Relaxed structures: Fm-3m Rh(100) on P-3m1 Ho2O2Se(01-11)

8 cells of Rh(100) on 2 of Ho2O2Se(01-11), with [001] along [2-1-10]; the film is strained by −0.1% and −1.2% in the plane and +0.7% along its normal. The learned potential PET-MAD placed the film on the substrate, for up to three pairs of terminations. DFT then relaxed up to 6 Å on each side of the interface, with the rest of the substrate held and the rest of the film rigid, and the same atoms of each slab alone.

The interface (Ho28O28Rh56Se14), relaxed in r2SCAN+rVV10:
126
Lattice="3.7897 0 0 0 15.0004 0 0 0 46.08" pbc="T T F"
O 1.893 4.441 6.79
O 3.788 11.941 6.79
Se 1.895 1.098 7.264
Se 0.001 8.598 7.264
Ho 3.788 3.452 7.388
Ho 1.893 10.952 7.388
Ho 1.894 6.398 7.755
Ho 3.789 13.899 7.755
O 0 5.446 8.495
O 1.895 12.946 8.495
O 0.002 2.909 9.585
O 1.896 10.41 9.585
Ho 1.895 1.916 10.321
Ho 0 9.416 10.321
Se 1.895 7.193 10.519
Se 0 14.693 10.519
Ho 0.002 4.932 10.655
Ho 1.897 12.432 10.655
O 1.897 3.935 11.36
O 0.002 11.435 11.36
O 1.895 1.473 12.611
O 0 8.973 12.611
Ho 0 0.49 13.349
Ho 1.895 7.99 13.349
Se 0 5.745 13.473
Se 1.895 13.245 13.473
Ho 1.895 3.499 13.597
Ho 0 10.999 13.597
O 0 2.516 14.335
O 1.895 10.016 14.335
O 0 0.037 15.562
O 1.895 7.537 15.562
Ho 0 6.554 16.3
Ho 1.895 14.054 16.3
Se 1.895 4.308 16.424
Se 0 11.809 16.424
Ho 0 2.063 16.548
Ho 1.895 9.563 16.548
O 1.895 1.079 17.286
O 0 8.58 17.286
O 0 6.101 18.513
O 1.895 13.601 18.513
Ho 1.895 5.118 19.251
Ho 0 12.618 19.251
Se 0 2.872 19.375
Se 1.895 10.373 19.375
Ho 1.895 0.627 19.499
Ho 0 8.127 19.499
O 1.895 7.144 20.237
O 0 14.644 20.237
O 1.921 4.678 21.453
O 3.766 12.178 21.453
Ho 0.033 3.692 22.198
Ho 1.865 11.192 22.198
Se 1.914 1.426 22.365
Ho 1.917 6.709 22.431
Se 3.773 8.926 22.365
Ho 3.77 14.21 22.431
O 0.027 5.768 23.141
O 1.87 13.269 23.141
O 0.112 3.232 24.335
O 1.788 10.732 24.335
Ho 1.994 2.333 25.2
Ho 3.696 9.834 25.201
Ho 0.137 5.271 25.332
Ho 1.764 12.772 25.331
Se 0.017 0.084 25.627
Se 1.884 7.584 25.628
O 2.041 4.388 25.891
O 3.649 11.889 25.889
Rh 2.817 1.018 27.842
Rh 2.881 8.518 27.842
Rh 2.827 4.696 27.899
Rh 0.919 6.591 27.902
Rh 2.872 12.196 27.898
Rh 0.989 14.092 27.902
Rh 0.925 2.829 27.981
Rh 0.983 10.329 27.981
Rh 0.966 0.973 29.778
Rh 2.834 2.832 29.793
Rh 0.903 4.736 29.776
Rh 2.846 6.588 29.761
Rh 0.942 8.473 29.778
Rh 2.864 10.332 29.792
Rh 1.005 12.236 29.776
Rh 2.852 14.088 29.761
Rh 2.849 0.968 31.676
Rh 0.947 2.845 31.68
Rh 2.839 4.727 31.685
Rh 0.943 6.597 31.668
Rh 2.849 8.468 31.676
Rh 0.962 10.345 31.68
Rh 2.86 12.227 31.685
Rh 0.966 14.097 31.668
Rh 0.954 0.972 33.585
Rh 2.849 2.848 33.585
Rh 0.954 4.723 33.585
Rh 2.849 6.598 33.585
Rh 0.954 8.473 33.585
Rh 2.849 10.348 33.585
Rh 0.954 12.223 33.585
Rh 2.849 14.098 33.585
Rh 2.849 0.973 35.489
Rh 0.954 2.848 35.489
Rh 2.849 4.723 35.489
Rh 0.954 6.598 35.489
Rh 2.849 8.473 35.489
Rh 0.954 10.348 35.489
Rh 2.849 12.223 35.489
Rh 0.954 14.098 35.489
Rh 0.954 0.971 37.392
Rh 2.849 2.846 37.392
Rh 0.954 4.721 37.392
Rh 2.849 6.596 37.392
Rh 0.954 8.471 37.392
Rh 2.849 10.346 37.392
Rh 0.954 12.221 37.392
Rh 2.849 14.097 37.392
Rh 2.851 0.972 39.217
Rh 0.957 2.847 39.217
Rh 2.851 4.722 39.217
Rh 0.957 6.597 39.217
Rh 2.851 8.472 39.217
Rh 0.957 10.347 39.217
Rh 2.851 12.222 39.217
Rh 0.957 14.097 39.217

The strained slab of Fm-3m Rh(100) alone (Rh56), relaxed in r2SCAN+rVV10:
56
Lattice="3.7897 0 0 0 15.0004 0 0 0 25.6" pbc="T T F"
Rh 2.854 0.981 7.155
Rh 0.959 2.856 7.155
Rh 2.854 4.731 7.155
Rh 0.959 6.606 7.155
Rh 2.854 8.481 7.155
Rh 0.959 10.356 7.155
Rh 2.854 12.231 7.155
Rh 0.959 14.106 7.155
Rh 0.959 0.981 8.991
Rh 2.854 2.856 8.991
Rh 0.959 4.731 8.991
Rh 2.853 6.606 8.991
Rh 0.959 8.481 8.991
Rh 2.854 10.356 8.991
Rh 0.959 12.231 8.991
Rh 2.853 14.106 8.991
Rh 2.853 0.981 10.893
Rh 0.959 2.856 10.893
Rh 2.853 4.731 10.893
Rh 0.959 6.606 10.893
Rh 2.853 8.481 10.893
Rh 0.959 10.356 10.893
Rh 2.853 12.231 10.893
Rh 0.959 14.106 10.893
Rh 0.959 0.981 12.8
Rh 2.853 2.856 12.8
Rh 0.959 4.731 12.8
Rh 2.853 6.606 12.8
Rh 0.959 8.481 12.8
Rh 2.853 10.356 12.8
Rh 0.959 12.231 12.8
Rh 2.853 14.106 12.8
Rh 2.853 0.981 14.704
Rh 0.958 2.856 14.704
Rh 2.853 4.731 14.704
Rh 0.958 6.606 14.704
Rh 2.853 8.481 14.704
Rh 0.958 10.356 14.704
Rh 2.853 12.231 14.704
Rh 0.958 14.106 14.704
Rh 0.958 0.98 16.606
Rh 2.853 2.855 16.606
Rh 0.958 4.73 16.606
Rh 2.853 6.605 16.606
Rh 0.958 8.48 16.606
Rh 2.853 10.355 16.606
Rh 0.958 12.23 16.606
Rh 2.853 14.105 16.606
Rh 2.856 0.98 18.431
Rh 0.961 2.855 18.431
Rh 2.856 4.73 18.431
Rh 0.961 6.605 18.431
Rh 2.856 8.48 18.431
Rh 0.961 10.355 18.431
Rh 2.856 12.23 18.431
Rh 0.961 14.106 18.431
